Monoclinic Ra3Sr3SO5 from first principles

This crystal was derived from RaSrS2 (R-3m; itself a constructed crystal) by replacing 83.3% of the S by O in an ordered pattern.

Method
Structure relaxed by r2SCAN in our DFT code. Also run on that structure: the hybrid HSE06 (VASP). Relaxed separately: PBEsol (our DFT code).

Computing times, on virtual CPUs of a shared AMD EPYC server
Method | k-points | One run
r2SCAN (our DFT code) | 4×4×4 | 2.1 min on 1 CPU
PBEsol (our DFT code) | 4×4×4 | 1.7 min on 1 CPU
HSE06 (VASP) | 3×3×3 | not given
One run is the wall time to compute the 12-atom cell from scratch, at fixed geometry with those k-points, plus any analysis of its bands, orbitals and charges, which differs between methods. Semilocal runs correct the energies, forces and stresses of HSE06 (VASP) for a coarse k-mesh, and a single run's time leaves them out.

Spin-orbit coupling is left out of the properties listed below, though the crystal holds Ra. The formation energy's elemental references include the S8 molecule. The HSE06 k-mesh is coarse, which can put its gap about 0.05 eV off.

Structure
The crystal is monoclinic (Cm). Its primitive cell in POSCAR format:
Ra3Sr3SO5
1.0
-6.0596 -3.4985 0.0039
5.9918 -3.3812 -0.0019
2.0166 1.1643 6.4987
O S Sr Ra
5 1 3 3
Direct
0.2188 0.9958 0.7499
0.5563 0.6708 0.7499
0.9305 0.3333 0.7445
0.7723 0.9925 0.2913
0.1131 0.6742 0.2913
0.4444 0.3333 0.2958
0.8956 0.7116 0.4871
0.1251 0.3333 0.4982
0.5174 0.9551 0.4871
0.9712 0.9867 0.991
0.3178 0.6799 0.991
0.6374 0.3333 0.923

Stability
At 0 K, r2SCAN finds no imaginary vibration at the zone centre, though PBEsol finds almost no stiffness against one strain. Its r2SCAN energy of mixing from RaSrS2 and RaSrO2 in the R-3m structure is +55 meV/atom.

Properties
Method | Band gap (eV) | Formation energy (eV/atom) | Volume per atom (Å³) | Mean static permittivity
r2SCAN | 3.31 | −2.592 | 22.45 | 20.7
HSE06 | 4.00 | n/a | n/a | n/a
PBEsol | 2.79 | −2.413 | 21.82 | 21.2

In r2SCAN the valence edge is mainly O p and S p.